Relaxed structures from a DFT study of the 180° domain wall on (10-10) in wurtzite Zn0.917Mg0.083O

They can include metastable forms and reference structures, such as a clean host or a free molecule. Learned potentials proposed many of the starting structures, and made any amorphous part.

The alloy with the wall at one place (Mg9O108Zn99), relaxed in r2SCAN+rVV10:
216
Lattice="10.3747 0 -0.0007 0 9.6862 0.0008 0.0008 1.6153 25.2922" pbc="T T T"
O 2.951 2.338 0.979
Zn 4.976 2.325 1.001
O 8.105 2.334 0.983
Zn 10.132 2.337 0.998
O 2.938 5.553 0.987
Zn 4.965 5.566 0.998
O 8.124 5.556 0.976
Zn 10.147 5.555 0.997
O 2.94 8.79 0.981
Zn 4.968 8.789 0.999
O 8.13 8.788 0.973
Zn 10.157 8.788 0.991
O 0.369 0.722 1.9
Zn 2.349 0.722 1.882
O 5.558 0.712 1.917
Zn 7.537 0.711 1.897
O 0.385 3.943 1.904
Mg 2.347 3.942 1.892
O 5.542 3.949 1.919
Zn 7.522 3.95 1.903
O 0.37 7.173 1.905
Zn 2.349 7.173 1.887
O 5.559 7.176 1.913
Zn 7.534 7.174 1.884
O 2.947 0.723 3.765
Zn 4.916 0.723 3.782
O 8.145 0.717 3.768
Zn 10.114 0.708 3.765
O 2.945 3.942 3.76
Zn 4.914 3.941 3.793
O 8.136 3.942 3.773
Zn 10.103 3.954 3.762
O 2.954 7.173 3.767
Zn 4.924 7.173 3.778
O 8.146 7.173 3.759
Zn 10.117 7.175 3.771
O 0.345 2.332 4.697
Zn 2.323 2.335 4.703
O 5.568 2.33 4.703
Mg 7.534 2.323 4.693
O 0.364 5.56 4.697
Zn 2.34 5.556 4.7
O 5.548 5.56 4.707
Zn 7.526 5.566 4.694
O 0.365 8.788 4.699
Zn 2.339 8.79 4.695
O 5.55 8.79 4.698
Zn 7.525 8.785 4.685
O 2.949 2.334 6.565
Zn 4.923 2.336 6.561
O 8.13 2.344 6.556
Zn 10.102 2.327 6.567
O 2.953 5.559 6.566
Zn 4.926 5.556 6.575
O 8.137 5.556 6.565
Zn 10.11 5.57 6.558
O 2.956 8.794 6.562
Zn 4.932 8.796 6.563
O 8.142 8.792 6.556
Zn 10.115 8.791 6.561
O 0.357 0.717 7.499
Zn 2.33 0.718 7.503
O 5.544 0.722 7.502
Zn 7.521 0.725 7.479
O 0.345 3.949 7.497
Zn 2.319 3.947 7.493
O 5.567 3.945 7.498
Mg 7.534 3.947 7.502
O 0.363 7.178 7.494
Zn 2.337 7.178 7.491
O 5.548 7.178 7.497
Zn 7.523 7.179 7.484
O 2.973 0.719 9.361
Mg 4.937 0.72 9.362
O 8.126 0.721 9.357
Zn 10.102 0.717 9.361
O 2.952 3.948 9.355
Zn 4.927 3.949 9.359
Zn 10.115 3.949 9.373
O 8.141 3.95 9.36
O 2.958 7.178 9.356
Zn 4.934 7.176 9.368
O 8.142 7.175 9.354
Zn 10.116 7.179 9.359
O 0.359 2.328 10.289
Zn 2.33 2.332 10.283
O 5.544 2.331 10.289
Zn 7.515 2.344 10.292
O 0.366 5.567 10.289
Zn 2.335 5.564 10.282
O 5.548 5.56 10.295
Zn 7.521 5.562 10.289
O 0.355 8.793 10.293
Zn 2.327 8.791 10.281
O 5.547 8.797 10.288
Zn 7.516 8.783 10.286
O 8.153 5.568 12.15
O 2.957 8.793 12.148
O 2.956 2.334 12.151
O 8.147 2.325 12.155
Zn 10.123 2.327 12.164
Zn 4.933 2.352 12.16
O 2.963 5.56 12.151
Zn 4.939 5.56 12.171
Zn 10.131 5.563 12.161
Zn 4.933 8.775 12.158
O 8.146 8.796 12.153
Zn 10.122 8.798 12.172
O 0.328 3.946 13.076
Zn 2.361 3.947 13.055
Zn 7.571 3.95 13.059
O 5.546 3.951 13.083
O 0.345 7.179 13.08
Zn 2.374 7.179 13.058
O 5.536 7.174 13.081
Zn 7.563 7.178 13.067
O 0.383 10.406 13.071
Mg 2.378 10.405 13.069
O 5.498 10.406 13.082
Zn 7.531 10.404 13.06
Mg 0.387 3.948 15.029
O 2.381 3.946 15.027
Zn 5.604 3.95 15.046
O 7.637 3.949 15.023
Zn 0.393 7.177 15.047
O 2.423 7.178 15.025
Zn 5.572 7.178 15.043
O 7.6 7.179 15.028
Zn 0.402 10.406 15.042
O 2.434 10.408 15.021
Zn 5.568 10.404 15.049
O 7.592 10.405 15.022
Zn 3.014 2.339 15.935
Zn 8.206 2.321 15.942
O 10.181 2.333 15.946
Zn 3.013 5.551 15.929
Zn 8.207 5.574 15.946
O 10.181 5.56 15.948
Zn 3.007 8.799 15.947
Zn 8.199 8.794 15.934
O 4.99 2.342 15.953
O 4.99 5.558 15.952
O 4.987 8.789 15.963
O 10.176 8.796 15.95
Zn 0.426 2.328 17.815
O 2.399 2.334 17.809
Zn 5.616 2.339 17.82
O 7.589 2.336 17.812
Zn 0.435 5.561 17.812
O 2.407 5.569 17.808
Zn 5.62 5.565 17.821
O 7.591 5.563 17.816
Zn 0.433 8.8 17.818
O 2.402 8.785 17.819
Zn 5.625 8.784 17.829
O 7.594 8.79 17.81
Zn 3.022 3.95 18.725
Zn 8.214 3.948 18.75
O 10.187 3.947 18.744
Mg 3.013 7.175 18.741
O 4.977 7.175 18.746
Zn 8.222 7.178 18.739
O 10.196 7.178 18.747
Zn 3.02 10.407 18.734
O 4.996 10.406 18.744
Zn 8.206 10.406 18.741
O 10.179 10.406 18.748
O 4.998 3.951 18.751
Zn 0.442 3.949 20.609
Mg 5.606 3.949 20.611
O 7.57 3.949 20.607
O 2.418 3.952 20.605
Zn 0.432 7.177 20.623
O 2.404 7.177 20.601
Zn 5.617 7.178 20.61
O 7.591 7.177 20.602
Zn 0.428 10.407 20.615
O 2.401 10.403 20.605
Zn 5.609 10.405 20.616
O 7.585 10.407 20.605
Zn 3.027 2.327 21.532
O 4.996 2.339 21.535
Zn 8.216 2.336 21.529
O 10.187 2.338 21.539
Zn 3.025 5.575 21.545
O 4.996 5.56 21.535
Zn 8.216 5.561 21.529
O 10.187 5.558 21.541
Zn 3.021 8.787 21.535
O 4.993 8.79 21.541
Zn 8.211 8.792 21.527
O 10.181 8.793 21.541
Zn 0.421 2.346 23.419
O 2.396 2.339 23.399
Zn 5.611 2.317 23.404
O 7.587 2.337 23.395
Zn 0.421 5.553 23.421
O 2.397 5.558 23.41
Zn 5.609 5.58 23.405
O 7.585 5.56 23.395
Zn 0.415 8.791 23.417
O 2.391 8.792 23.399
Zn 5.604 8.792 23.415
O 7.58 8.791 23.393
Zn 3.014 3.943 24.312
O 5.048 3.948 24.328
Mg 8.16 3.949 24.32
O 10.156 3.949 24.321
Zn 2.979 7.183 24.32
O 5.007 7.181 24.328
Zn 8.169 7.176 24.3
O 10.199 7.174 24.325
Zn 2.979 10.407 24.311
O 5.005 10.403 24.328
Zn 8.173 10.407 24.299
O 10.202 10.41 24.321

The alloy with the wall at one place (Mg9O108Zn99), relaxed in r2SCAN+rVV10:
216
Lattice="10.3747 0 -0.0004 0 9.6862 0.0008 0.0015 1.6152 25.2921" pbc="T T T"
O 2.932 2.335 0.977
Zn 4.958 2.333 0.992
O 8.118 2.332 0.973
Zn 10.15 2.332 0.994
O 2.924 5.561 0.97
Zn 4.953 5.56 0.983
O 8.123 5.562 0.971
Zn 10.151 5.56 1.003
O 2.902 8.787 0.966
Zn 4.934 8.789 0.99
O 8.153 8.789 0.981
Mg 10.148 8.79 0.981
O 0.356 0.715 1.901
Zn 2.332 0.722 1.894
O 5.546 0.712 1.896
Zn 7.521 0.712 1.878
O 0.362 3.944 1.91
Zn 7.525 3.948 1.883
Zn 2.342 3.955 1.895
O 5.549 3.951 1.901
O 0.357 7.18 1.903
Zn 2.332 7.162 1.898
O 5.545 7.176 1.893
Zn 7.521 7.18 1.876
O 2.944 0.721 3.764
Zn 4.915 0.705 3.761
O 8.131 0.722 3.756
Zn 10.102 0.731 3.768
O 2.946 3.94 3.768
O 8.131 3.944 3.759
Zn 10.1 3.939 3.776
Zn 4.915 3.955 3.767
O 2.952 7.178 3.765
Zn 4.924 7.179 3.764
O 8.133 7.174 3.753
Zn 10.106 7.17 3.767
O 0.376 2.332 4.696
Mg 2.34 2.331 4.693
O 5.523 2.33 4.695
Zn 7.498 2.331 4.684
O 0.357 5.558 4.694
Zn 2.333 5.561 4.686
O 5.541 5.564 4.697
Zn 7.515 5.561 4.685
O 0.347 8.792 4.693
Zn 2.322 8.791 4.692
O 5.541 8.788 4.699
Zn 7.514 8.789 4.679
O 8.133 2.333 6.546
O 8.139 5.559 6.55
O 2.944 2.329 6.554
Zn 4.919 2.331 6.577
Zn 10.105 2.332 6.552
O 2.947 5.56 6.558
Zn 4.923 5.561 6.569
Zn 10.112 5.56 6.559
O 2.967 8.793 6.554
Mg 4.931 8.789 6.559
O 8.118 8.789 6.556
Zn 10.093 8.79 6.557
O 0.353 0.716 7.484
Zn 2.324 0.714 7.484
O 5.536 0.711 7.49
Zn 7.508 0.73 7.486
O 0.354 3.944 7.488
Zn 2.327 3.941 7.484
O 5.545 3.947 7.492
Zn 7.514 3.946 7.476
O 0.353 7.178 7.484
Zn 2.321 7.183 7.472
O 5.536 7.181 7.488
Zn 7.508 7.162 7.486
O 8.139 0.716 9.348
O 2.958 3.947 9.347
O 8.143 3.946 9.342
O 2.952 7.181 9.343
O 8.138 7.177 9.348
O 2.951 0.711 9.353
Zn 4.929 0.714 9.367
Zn 10.113 0.728 9.354
Zn 4.933 3.945 9.367
Zn 10.119 3.947 9.361
Zn 4.93 7.18 9.366
Zn 10.111 7.164 9.353
O 0.34 2.334 10.274
Zn 2.368 2.335 10.263
O 5.527 2.33 10.277
Zn 7.556 2.332 10.253
O 0.342 5.56 10.274
Zn 2.368 5.563 10.254
O 5.523 5.562 10.274
Zn 7.553 5.56 10.251
O 0.305 8.789 10.278
Zn 2.34 8.784 10.261
O 5.564 8.79 10.268
Mg 7.56 8.79 10.269
Zn 0.385 2.337 12.236
O 2.412 2.324 12.223
Zn 5.578 2.328 12.241
O 7.602 2.328 12.22
Zn 0.382 5.562 12.237
O 2.41 5.562 12.218
Zn 5.568 5.559 12.235
O 7.595 5.56 12.217
Zn 0.376 8.783 12.242
O 2.401 8.796 12.219
Zn 5.591 8.796 12.238
O 7.618 8.792 12.223
Zn 3.001 3.945 13.123
O 4.979 3.944 13.147
Zn 8.192 3.947 13.128
Zn 3.001 7.179 13.12
O 4.981 7.18 13.141
Zn 8.188 7.17 13.139
Mg 3.003 10.401 13.13
O 4.965 10.401 13.145
Zn 8.203 10.406 13.145
O 10.167 3.948 13.15
O 10.167 7.17 13.157
O 10.183 10.407 13.158
Zn 0.425 3.946 15.017
O 2.395 3.944 15.003
Zn 5.609 3.946 15.013
O 7.579 3.946 15.003
Zn 0.434 7.181 15.023
O 2.402 7.182 15.004
Zn 5.611 7.167 15.005
O 7.58 7.175 15.01
Zn 0.435 10.399 15.033
O 2.404 10.402 14.998
Zn 5.622 10.413 15.003
O 7.59 10.399 15.016
Zn 3.011 2.329 15.938
O 4.986 2.332 15.939
Zn 8.199 2.338 15.936
O 10.177 2.333 15.944
Zn 3.011 5.561 15.929
O 4.984 5.56 15.937
Zn 8.2 5.558 15.931
O 10.175 5.562 15.939
Zn 3.027 8.795 15.938
O 5.004 8.791 15.935
Mg 8.192 8.78 15.938
O 10.158 8.788 15.944
Zn 0.424 2.329 17.813
O 2.397 2.331 17.804
Zn 5.615 2.342 17.802
O 7.587 2.328 17.806
Zn 0.419 5.563 17.806
O 2.393 5.563 17.797
Zn 5.607 5.568 17.8
O 7.583 5.568 17.801
Zn 0.429 8.799 17.805
O 2.401 8.795 17.801
Zn 5.62 8.781 17.804
O 7.595 8.8 17.8
O 10.173 3.949 18.734
Zn 3.017 3.95 18.729
O 4.99 3.952 18.737
Zn 8.198 3.951 18.727
Zn 3.02 7.176 18.723
O 4.993 7.177 18.742
Zn 8.203 7.184 18.739
O 10.18 7.179 18.737
Zn 3.034 10.406 18.732
O 5.009 10.406 18.741
Mg 8.188 10.405 18.745
O 10.154 10.405 18.734
Zn 0.417 3.95 20.599
O 2.391 3.948 20.591
Zn 5.607 3.949 20.609
O 7.583 3.949 20.599
Zn 0.437 7.177 20.6
O 2.413 7.176 20.598
Mg 5.598 7.177 20.604
O 7.562 7.18 20.6
Zn 0.424 10.407 20.591
O 2.396 10.409 20.591
Zn 5.609 10.408 20.623
O 7.584 10.406 20.603
Zn 3.017 2.337 21.52
O 4.986 2.337 21.539
Zn 8.202 2.333 21.531
O 10.174 2.334 21.525
Zn 3.021 5.549 21.531
O 4.993 5.567 21.531
Zn 8.21 5.57 21.516
O 10.179 5.567 21.53
Zn 3.022 8.804 21.528
O 4.994 8.786 21.534
Zn 8.206 8.789 21.527
O 10.177 8.79 21.523
Zn 0.407 2.332 23.399
O 2.385 2.339 23.384
Zn 5.597 2.336 23.414
O 7.573 2.333 23.397
Zn 0.417 5.554 23.403
O 2.392 5.565 23.393
Zn 5.601 5.564 23.408
O 7.579 5.568 23.387
Zn 0.416 8.805 23.393
O 2.391 8.787 23.388
Zn 5.601 8.791 23.412
O 7.579 8.789 23.398
Zn 2.973 3.948 24.302
O 10.189 3.946 24.319
O 5.004 3.951 24.322
Zn 8.163 3.953 24.303
Mg 2.977 7.178 24.309
O 4.972 7.177 24.308
Zn 8.188 7.175 24.301
O 10.22 7.18 24.325
Zn 2.97 10.408 24.289
O 4.998 10.406 24.321
Zn 8.172 10.406 24.305
O 10.201 10.408 24.319

The alloy with the wall at one place (Mg9O108Zn99), relaxed in r2SCAN+rVV10:
216
Lattice="10.3747 0 0 0 9.6862 0 0.0004 1.6173 25.2919" pbc="T T T"
O 2.933 2.335 0.977
Zn 4.959 2.334 0.994
O 8.118 2.332 0.974
Zn 10.15 2.333 0.996
O 2.924 5.561 0.971
Zn 4.954 5.56 0.984
O 8.124 5.562 0.972
Zn 10.151 5.56 1.006
O 2.903 8.787 0.967
Zn 4.935 8.79 0.991
O 8.154 8.79 0.982
Mg 10.149 8.791 0.983
O 0.356 0.716 1.903
Zn 2.332 0.723 1.893
O 5.546 0.713 1.898
Zn 7.522 0.713 1.878
O 0.362 3.944 1.912
Zn 7.526 3.948 1.883
Zn 2.341 3.955 1.894
O 5.549 3.951 1.902
O 0.357 7.181 1.905
Zn 2.332 7.163 1.897
O 5.545 7.177 1.895
Zn 7.521 7.18 1.876
O 2.946 0.722 3.764
Zn 4.917 0.705 3.763
O 8.131 0.722 3.757
Zn 10.103 0.731 3.772
O 2.947 3.941 3.768
O 8.132 3.944 3.76
Zn 10.101 3.939 3.782
Zn 4.916 3.956 3.769
O 2.954 7.179 3.765
Zn 4.926 7.18 3.766
O 8.134 7.175 3.754
Zn 10.107 7.17 3.771
O 0.376 2.332 4.699
Mg 2.338 2.331 4.689
O 5.524 2.331 4.694
Zn 7.496 2.332 4.679
O 0.357 5.559 4.696
Zn 2.329 5.561 4.679
O 5.542 5.565 4.696
Zn 7.513 5.562 4.68
O 0.348 8.792 4.695
Zn 2.319 8.791 4.684
O 5.541 8.789 4.701
Zn 7.512 8.79 4.674
O 2.951 2.33 6.549
O 8.14 2.333 6.543
O 8.146 5.56 6.547
O 2.972 8.793 6.549
Zn 4.929 2.331 6.584
Zn 10.115 2.33 6.565
O 2.954 5.561 6.552
Zn 4.932 5.563 6.575
Zn 10.122 5.561 6.571
Mg 4.934 8.789 6.566
O 8.128 8.79 6.551
Zn 10.105 8.792 6.568
O 0.337 0.716 7.482
Zn 2.365 0.715 7.467
O 5.523 0.711 7.477
Zn 7.551 0.729 7.47
O 0.339 3.944 7.479
Zn 2.369 3.943 7.467
O 5.529 3.948 7.481
Zn 7.555 3.947 7.459
O 0.336 7.18 7.479
Zn 2.36 7.182 7.453
O 5.524 7.181 7.476
Zn 7.552 7.165 7.469
Zn 0.389 0.712 9.447
O 2.414 0.714 9.43
Zn 5.571 0.729 9.436
O 7.6 0.712 9.429
Zn 0.379 3.947 9.441
O 2.407 3.948 9.427
Zn 5.571 3.946 9.444
O 7.598 3.946 9.422
Zn 0.389 7.181 9.444
O 2.412 7.179 9.42
Zn 5.573 7.166 9.435
O 7.6 7.182 9.428
Zn 3.001 2.337 10.341
Zn 8.191 2.331 10.33
Zn 3.002 5.563 10.333
Zn 8.191 5.562 10.328
Zn 3.018 8.783 10.34
Mg 8.19 8.79 10.34
O 4.979 2.335 10.358
O 10.169 2.331 10.354
O 4.978 5.559 10.354
O 10.169 5.563 10.353
O 4.998 8.79 10.356
O 10.15 8.789 10.353
Zn 0.427 2.339 12.218
O 2.397 2.326 12.215
Zn 5.618 2.326 12.223
O 7.587 2.328 12.21
Zn 0.421 5.562 12.221
O 2.392 5.562 12.208
Zn 5.612 5.56 12.218
O 7.582 5.56 12.206
Zn 0.433 8.782 12.21
O 2.401 8.795 12.211
Zn 5.625 8.797 12.231
O 7.593 8.793 12.208
Zn 3.011 3.947 13.133
O 4.987 3.945 13.142
Zn 8.201 3.947 13.136
O 10.173 3.948 13.147
Zn 3.012 7.175 13.133
O 4.987 7.176 13.141
Zn 8.197 7.173 13.144
O 10.175 7.176 13.147
Mg 3.006 10.404 13.142
O 4.97 10.405 13.145
Zn 8.213 10.405 13.149
O 10.192 10.402 13.147
Zn 0.423 3.946 15.011
O 2.396 3.945 15.004
Zn 5.606 3.946 15.007
O 7.579 3.947 15.002
Zn 0.429 7.184 15.013
O 2.401 7.181 15.006
Zn 5.61 7.166 15.003
O 7.582 7.176 15.008
Zn 0.43 10.397 15.024
O 2.402 10.402 15.002
Zn 5.621 10.414 14.999
O 7.592 10.398 15.013
Zn 3.011 2.329 15.942
O 4.987 2.333 15.941
Zn 8.199 2.338 15.937
O 10.177 2.332 15.943
Zn 3.012 5.561 15.933
O 4.985 5.559 15.939
Zn 8.201 5.559 15.932
O 10.176 5.564 15.938
Zn 3.028 8.795 15.941
O 5.005 8.792 15.937
Mg 8.192 8.781 15.94
O 10.157 8.788 15.944
Zn 0.424 2.328 17.811
O 2.397 2.332 17.806
Zn 5.615 2.343 17.803
O 7.588 2.328 17.806
Zn 0.419 5.564 17.804
O 2.393 5.563 17.799
Zn 5.608 5.568 17.801
O 7.583 5.569 17.801
Zn 0.429 8.799 17.803
O 2.401 8.796 17.803
Zn 5.62 8.782 17.805
O 7.595 8.8 17.801
O 10.174 3.949 18.734
Zn 3.018 3.951 18.731
O 4.991 3.952 18.739
Zn 8.198 3.951 18.727
Zn 3.021 7.176 18.725
O 4.993 7.177 18.744
Zn 8.204 7.185 18.74
O 10.181 7.18 18.738
Zn 3.034 10.407 18.733
O 5.009 10.406 18.742
Mg 8.189 10.406 18.746
O 10.155 10.405 18.735
O 2.391 3.949 20.593
Zn 5.608 3.95 20.61
O 7.584 3.95 20.599
Zn 0.417 3.95 20.599
Zn 0.438 7.177 20.6
O 2.413 7.177 20.6
Mg 5.598 7.177 20.605
O 7.563 7.18 20.6
Zn 0.424 10.407 20.591
O 2.397 10.409 20.593
Zn 5.61 10.408 20.624
O 7.585 10.406 20.604
Zn 3.017 2.338 21.521
O 4.987 2.338 21.54
Zn 8.202 2.334 21.532
O 10.175 2.334 21.526
Zn 3.021 5.549 21.533
O 4.993 5.568 21.532
Zn 8.211 5.571 21.517
O 10.179 5.567 21.531
Zn 3.023 8.805 21.529
O 4.995 8.786 21.536
Zn 8.207 8.789 21.528
O 10.178 8.79 21.524
Zn 0.408 2.333 23.4
O 2.386 2.339 23.385
Zn 5.598 2.336 23.415
O 7.574 2.334 23.398
Zn 0.418 5.554 23.404
O 2.392 5.565 23.395
Zn 5.602 5.565 23.409
O 7.58 5.569 23.388
Zn 0.416 8.805 23.394
O 2.392 8.788 23.39
Zn 5.602 8.792 23.413
O 7.58 8.79 23.399
Zn 2.974 3.949 24.303
O 10.189 3.947 24.321
O 5.005 3.952 24.323
Zn 8.164 3.954 24.304
Mg 2.977 7.178 24.311
O 4.973 7.178 24.309
Zn 8.189 7.175 24.302
O 10.221 7.18 24.327
Zn 2.971 10.408 24.289
O 4.999 10.406 24.322
Zn 8.173 10.407 24.306
O 10.202 10.408 24.321

The alloy with the wall at one place (Mg9O108Zn99), relaxed in r2SCAN+rVV10:
216
Lattice="10.3747 0 0 0 9.6862 0 0.0004 1.6173 25.2919" pbc="T T T"
O 2.939 2.335 0.984
Zn 4.965 2.334 1
O 8.125 2.333 0.98
Zn 10.157 2.333 1.001
O 2.931 5.562 0.978
Zn 4.96 5.561 0.991
O 8.131 5.562 0.978
Zn 10.158 5.561 1.01
O 2.909 8.788 0.973
Zn 4.941 8.79 0.997
O 8.161 8.79 0.988
Mg 10.156 8.791 0.988
O 0.363 0.716 1.909
Zn 2.339 0.723 1.901
O 5.553 0.713 1.904
Zn 7.529 0.713 1.885
O 0.369 3.944 1.917
Zn 7.533 3.948 1.89
Zn 2.349 3.955 1.903
O 5.556 3.952 1.908
O 0.364 7.181 1.911
Zn 2.339 7.163 1.905
O 5.553 7.177 1.9
Zn 7.528 7.18 1.884
O 2.951 0.722 3.772
Zn 4.922 0.705 3.767
O 8.138 0.722 3.764
Zn 10.11 0.731 3.775
O 2.954 3.941 3.776
O 8.138 3.944 3.767
Zn 10.107 3.939 3.783
Zn 4.922 3.956 3.774
O 2.96 7.179 3.773
Zn 4.932 7.18 3.77
O 8.14 7.174 3.761
Zn 10.113 7.17 3.775
O 0.383 2.333 4.703
Mg 2.347 2.331 4.701
O 5.531 2.33 4.702
Zn 7.505 2.332 4.692
O 0.364 5.559 4.701
Zn 2.341 5.562 4.694
O 5.549 5.565 4.703
Zn 7.523 5.562 4.694
O 0.355 8.792 4.701
Zn 2.33 8.791 4.7
O 5.548 8.789 4.705
Zn 7.522 8.79 4.687
O 2.952 2.329 6.561
Zn 4.926 2.332 6.582
O 8.14 2.334 6.555
Zn 10.112 2.333 6.558
O 2.954 5.561 6.565
Zn 4.929 5.562 6.572
O 8.147 5.559 6.559
Zn 10.12 5.56 6.566
O 2.974 8.793 6.562
Mg 4.939 8.79 6.564
O 8.125 8.79 6.563
Zn 10.1 8.791 6.564
O 0.358 0.717 7.493
Zn 2.333 0.714 7.496
O 5.545 0.712 7.497
Zn 7.519 0.731 7.499
O 0.362 3.944 7.497
Zn 2.337 3.942 7.496
O 5.553 3.948 7.498
Zn 7.525 3.947 7.49
O 0.359 7.179 7.494
Zn 2.33 7.184 7.485
O 5.546 7.181 7.494
Zn 7.52 7.162 7.499
O 2.95 0.715 9.364
Zn 4.926 0.716 9.366
O 8.141 0.713 9.362
Zn 10.115 0.726 9.357
O 2.959 3.948 9.359
Zn 4.932 3.948 9.363
O 8.146 3.946 9.355
Zn 10.12 3.945 9.363
O 2.953 7.178 9.354
Zn 4.928 7.177 9.362
O 8.14 7.181 9.362
Zn 10.113 7.169 9.358
O 0.362 2.333 10.296
Zn 2.334 2.337 10.288
O 5.551 2.332 10.29
Zn 7.523 2.332 10.277
O 0.363 5.56 10.292
Zn 2.333 5.564 10.28
O 5.551 5.562 10.29
Zn 7.522 5.56 10.276
O 0.344 8.79 10.295
Zn 2.318 8.783 10.286
O 5.569 8.789 10.287
Mg 7.531 8.79 10.288
O 8.146 2.324 12.15
O 2.963 5.561 12.146
O 8.151 5.561 12.145
O 2.955 8.793 12.148
Zn 4.928 8.781 12.148
O 2.958 2.33 12.152
Zn 4.932 2.342 12.16
Zn 10.121 2.323 12.172
Zn 4.939 5.56 12.164
Zn 10.128 5.562 12.167
O 8.141 8.795 12.15
Zn 10.117 8.796 12.181
O 0.342 3.944 13.077
Zn 2.371 3.947 13.055
O 5.538 3.948 13.076
Zn 7.564 3.946 13.057
O 0.346 7.177 13.081
Zn 2.375 7.176 13.055
O 5.534 7.176 13.071
Zn 7.565 7.173 13.068
O 0.383 10.404 13.075
Mg 2.377 10.404 13.072
O 5.501 10.403 13.081
Zn 7.539 10.405 13.072
Zn 0.388 3.946 15.041
O 2.415 3.945 15.021
Zn 5.577 3.947 15.037
O 7.605 3.946 15.02
Zn 0.401 7.181 15.046
O 2.424 7.181 15.023
Zn 5.575 7.169 15.031
O 7.603 7.179 15.024
Zn 0.408 10.4 15.046
O 2.435 10.403 15.025
Zn 5.574 10.412 15.046
O 7.6 10.397 15.028
Zn 3.009 2.332 15.942
Zn 8.195 2.333 15.931
Zn 3.009 5.56 15.93
Zn 8.197 5.562 15.928
Zn 3.024 8.794 15.942
Mg 8.196 8.784 15.935
O 4.987 2.339 15.959
O 10.177 2.328 15.951
O 4.985 5.56 15.95
O 10.175 5.563 15.951
O 5.002 8.787 15.956
O 10.16 8.793 15.95
Zn 0.433 2.328 17.823
O 2.403 2.333 17.816
Zn 5.627 2.344 17.821
O 7.595 2.328 17.811
Zn 0.429 5.563 17.819
O 2.4 5.563 17.805
Zn 5.617 5.568 17.814
O 7.59 5.569 17.807
Zn 0.438 8.8 17.816
O 2.406 8.795 17.812
Zn 5.633 8.78 17.823
O 7.604 8.801 17.804
O 10.18 3.948 18.74
Zn 3.023 3.951 18.737
O 4.997 3.954 18.748
Zn 8.204 3.951 18.73
Zn 3.027 7.176 18.731
Zn 8.209 7.185 18.743
O 10.186 7.181 18.743
Zn 3.04 10.407 18.738
O 5.015 10.406 18.75
Mg 8.195 10.406 18.749
O 10.161 10.405 18.741
O 5 7.176 18.753
O 2.397 3.949 20.6
O 7.591 3.95 20.604
Zn 0.424 3.95 20.606
Zn 5.615 3.951 20.62
Zn 0.444 7.178 20.607
O 2.42 7.177 20.606
Mg 5.605 7.177 20.614
O 7.57 7.181 20.605
Zn 0.431 10.407 20.598
O 2.403 10.409 20.599
Zn 5.616 10.408 20.633
O 7.591 10.406 20.609
Zn 3.023 2.338 21.527
O 4.993 2.338 21.547
Zn 8.208 2.333 21.537
O 10.181 2.334 21.532
Zn 3.027 5.549 21.54
O 4.999 5.568 21.541
Zn 8.217 5.571 21.522
O 10.186 5.567 21.536
Zn 3.029 8.805 21.536
O 5.001 8.786 21.543
Zn 8.213 8.79 21.534
O 10.184 8.791 21.529
Zn 0.414 2.333 23.405
O 2.392 2.339 23.392
Zn 5.604 2.336 23.422
O 7.58 2.334 23.404
Zn 0.424 5.555 23.41
O 2.398 5.565 23.402
Zn 5.608 5.565 23.417
O 7.586 5.569 23.394
Zn 0.422 8.805 23.399
O 2.398 8.788 23.396
Zn 5.608 8.792 23.42
O 7.586 8.79 23.405
Zn 2.98 3.949 24.31
O 10.196 3.947 24.326
O 5.011 3.952 24.33
Zn 8.17 3.954 24.31
Mg 2.983 7.178 24.317
O 4.979 7.178 24.316
Zn 8.195 7.176 24.308
O 10.228 7.18 24.332
Zn 2.977 10.408 24.296
O 5.005 10.406 24.328
Zn 8.18 10.407 24.312
O 10.208 10.408 24.326
